Relaxed crystal structures

CaB2O4 (C2/c), relaxed in PBE:
{"group": "C2/c", "cell": {"a": 12.079, "b": 4.304, "c": 6.334, "beta": 103.99}, "sites": [["Ca", "4e", 0, 0.2784, 0.25], ["B", "8f", 0.1921, 0.8296, 0.2058], ["O", "8f", 0.0857, 0.7297, 0.1278], ["O", "8f", 0.2076, 0.1523, 0.2403]]}

CaB2O4 (C2), relaxed in r2SCAN:
{"group": "C2", "cell": {"a": 6.153, "b": 4.255, "c": 6.076, "beta": 105.85}, "sites": [["Ca", "2a", 0, 0, 0], ["B", "4c", 0.2332, 0.5726, 0.3844], ["O", "4c", 0.2027, 0.4703, 0.1724], ["O", "4c", 0.2245, 0.8982, 0.415]]}
